Relaxed structures: Fm-3m LaS(100) on P-4m2 InGaP2(100) [zincblende (110)]

4 cells of LaS(100) on 3 of InGaP2(100), with [001] along [001]; the film is strained by +1.9% and −2.7% in the plane and +0.3% along its normal. The learned potential PET-MAD placed the film on the substrate, for up to three pairs of terminations. DFT then relaxed up to 6 Å on each side of the interface, with the rest of the substrate held and the rest of the film rigid, and the same atoms of each slab alone.

The interface (18 Ga, 18 In, 16 La, 36 P and 16 S atoms), relaxed in r2SCAN+rVV10:
104
Lattice="0 5.7092 0 -11.954 0 0 0 0 48" pbc="T T F"
P -9.967 3.951 6.981
P -5.983 3.951 6.981
P -1.998 3.951 6.981
In -7.976 5.305 7.548
In -3.991 5.305 7.548
In -0.006 5.305 7.548
P -7.969 1.534 9.121
P -3.984 1.534 9.121
P 0.001 1.534 9.121
Ga -9.96 2.845 9.091
Ga -5.975 2.845 9.091
Ga -1.99 2.845 9.091
P -9.962 4.134 11.121
P -5.978 4.134 11.121
P -1.993 4.134 11.121
In -7.968 5.697 11.153
In -3.984 5.697 11.153
In 0.001 5.697 11.153
P -7.969 1.548 13.122
P -3.985 1.548 13.122
P 0 1.548 13.122
Ga -9.962 2.855 13.122
Ga -5.977 2.855 13.122
Ga -1.992 2.855 13.122
In -7.969 0 15.114
In -3.985 0 15.114
In 0 0 15.114
P -9.962 4.161 15.114
P -5.977 4.161 15.114
P -1.992 4.161 15.114
P -7.969 1.548 17.107
P -3.985 1.548 17.107
P 0 1.548 17.107
Ga -9.962 2.855 17.107
Ga -5.977 2.855 17.107
Ga -1.992 2.855 17.107
In -7.969 0 19.099
In -3.985 0 19.099
In 0 0 19.099
P -9.962 4.161 19.099
P -5.977 4.161 19.099
P -1.992 4.161 19.099
P -7.969 1.548 21.091
P -3.985 1.548 21.091
P 0 1.548 21.091
Ga -9.962 2.855 21.091
Ga -5.977 2.855 21.091
Ga -1.992 2.855 21.091
In -7.969 0 23.084
In -3.985 0 23.084
In 0 0 23.084
P -9.962 4.161 23.084
P -5.977 4.161 23.084
P -1.992 4.161 23.084
Ga -9.975 2.838 25.044
Ga -5.966 2.838 25.044
P -3.978 1.523 25.13
P -0.008 1.524 25.13
P -7.97 1.552 25.068
Ga -1.993 2.848 25.057
P -9.937 4.121 27.013
P -6.005 4.12 27.013
P -1.994 4.251 27.026
In -7.971 0.009 27.067
In -11.858 0.019 27.197
In -4.083 0.019 27.197
Ga -1.994 2.55 28.588
Ga -9.716 3.093 29.135
Ga -6.226 3.092 29.135
P -7.971 1.375 29.152
P -3.907 1.488 29.313
P -0.08 1.489 29.313
La -1.993 0.1 31.419
La -7.97 5.377 31.513
La -10.942 2.651 31.858
La -4.998 2.651 31.858
S -1.993 2.909 32.148
S -10.946 5.499 32.213
S -4.994 5.499 32.213
S -7.97 2.553 32.29
S -1.993 5.6 34.837
S -10.964 2.686 34.92
S -4.977 2.686 34.92
S -7.97 5.501 34.893
La -7.971 2.649 35.091
La -1.994 2.742 35.062
La -10.962 5.54 35.075
La -4.979 5.54 35.075
S -7.974 2.694 37.941
S -1.997 2.694 37.941
S -10.962 5.548 37.941
S -4.985 5.548 37.941
La -10.958 2.693 37.95
La -4.981 2.693 37.95
La -7.97 5.548 37.95
La -1.992 5.548 37.95
La -7.974 2.694 40.751
La -1.997 2.694 40.751
La -10.963 5.549 40.751
La -4.986 5.549 40.751
S -10.962 2.695 41.006
S -4.986 2.695 41.006
S -7.974 5.549 41.006
S -1.997 5.549 41.006

The strained slab of Fm-3m LaS(100) alone (16 La and 16 S atoms), relaxed in r2SCAN+rVV10:
32
Lattice="0 5.7092 0 -11.954 0 0 0 0 22.4" pbc="T T F"
S -7.969 2.694 6.686
S -1.993 2.694 6.686
S -10.958 5.548 6.686
S -4.982 5.548 6.686
La -10.958 2.693 6.944
La -4.982 2.693 6.944
La -7.97 5.548 6.944
La -1.993 5.548 6.944
La -7.969 2.692 9.719
La -1.993 2.692 9.719
La -10.958 5.547 9.719
La -4.981 5.547 9.719
S -10.957 2.692 9.756
S -4.98 2.692 9.756
S -7.968 5.547 9.756
S -1.991 5.547 9.756
La -10.955 2.69 12.663
S -7.97 2.691 12.654
La -4.978 2.69 12.663
S -1.993 2.691 12.654
S -10.959 5.545 12.654
La -7.966 5.545 12.663
S -4.982 5.545 12.654
La -1.989 5.545 12.663
La -7.971 2.692 15.464
La -1.994 2.692 15.464
La -10.96 5.546 15.464
La -4.982 5.546 15.464
S -10.959 2.692 15.719
S -4.982 2.692 15.719
S -7.971 5.546 15.719
S -1.994 5.546 15.719

The interface (18 Ga, 18 In, 16 La, 36 P and 16 S atoms), relaxed in r2SCAN+rVV10:
104
Lattice="0 5.7092 0 -11.954 0 0 0 0 48" pbc="T T F"
P -7.974 1.449 6.925
P -3.989 1.449 6.925
P -0.005 1.449 6.925
Ga -9.965 2.497 7.619
Ga -5.981 2.497 7.619
Ga -1.996 2.497 7.619
In -11.952 0.016 9.062
In -7.968 0.016 9.062
In -3.983 0.016 9.062
P -9.962 4.179 9.237
P -5.977 4.179 9.237
P -1.992 4.179 9.237
P -11.952 1.523 11.146
P -7.968 1.523 11.146
P -3.983 1.523 11.146
Ga -9.959 2.837 11.21
Ga -5.975 2.837 11.21
Ga -1.99 2.837 11.21
In -7.969 0 13.169
In -3.985 0 13.169
In 0 0 13.169
P -9.962 4.161 13.169
P -5.977 4.161 13.169
P -1.992 4.161 13.169
P -7.969 1.548 15.161
P -3.985 1.548 15.161
P 0 1.548 15.161
Ga -9.962 2.855 15.161
Ga -5.977 2.855 15.161
Ga -1.992 2.855 15.161
In -7.969 0 17.153
In -3.985 0 17.153
In 0 0 17.153
P -9.962 4.161 17.153
P -5.977 4.161 17.153
P -1.992 4.161 17.153
P -7.969 1.548 19.146
P -3.985 1.548 19.146
P 0 1.548 19.146
Ga -9.962 2.855 19.146
Ga -5.977 2.855 19.146
Ga -1.992 2.855 19.146
In -7.969 0 21.138
In -3.985 0 21.138
In 0 0 21.138
P -9.962 4.161 21.138
P -5.977 4.161 21.138
P -1.992 4.161 21.138
P -7.969 1.548 23.13
P -3.985 1.548 23.13
P 0 1.548 23.13
Ga -9.962 2.855 23.13
Ga -5.977 2.855 23.13
Ga -1.992 2.855 23.13
P -9.961 4.144 25.139
P -1.998 4.143 25.14
P -5.979 4.154 25.119
In -7.968 5.707 25.131
In -3.99 5.708 25.132
In -0.003 5.689 25.079
P -7.954 1.521 27.133
P -4.008 1.522 27.134
P -0.004 1.577 27.092
Ga -5.981 2.876 27.136
Ga -9.902 2.847 27.158
Ga -2.06 2.849 27.161
In -0.005 5.292 28.524
P -5.984 4.068 29.161
In -7.927 0.136 29.283
In -4.047 0.138 29.285
P -9.913 4.03 29.261
P -2.055 4.036 29.264
La -8.952 2.112 31.739
La -3.042 2.115 31.743
La -5.995 5.019 31.844
La -0.021 4.725 31.854
S -0.02 1.889 32.154
S -5.998 2.149 32.334
S -9.02 4.943 32.372
S -2.975 4.945 32.373
S -8.996 2.054 34.949
S -3.003 2.054 34.949
S -0.022 4.858 34.939
S -5.999 4.931 35
La -0.023 2.002 35.13
La -6 2.076 35.162
La -8.989 4.91 35.174
La -3.01 4.91 35.175
La -8.987 2.042 38.031
S -6.003 2.043 38.022
La -3.01 2.042 38.031
S -0.026 2.043 38.022
S -8.992 4.897 38.022
La -5.999 4.897 38.031
S -3.015 4.897 38.022
La -0.022 4.897 38.031
La -6.004 2.043 40.832
La -0.027 2.043 40.832
La -8.992 4.898 40.832
La -3.015 4.898 40.832
S -8.992 2.044 41.087
S -3.015 2.044 41.087
S -6.003 4.898 41.087
S -0.026 4.898 41.087
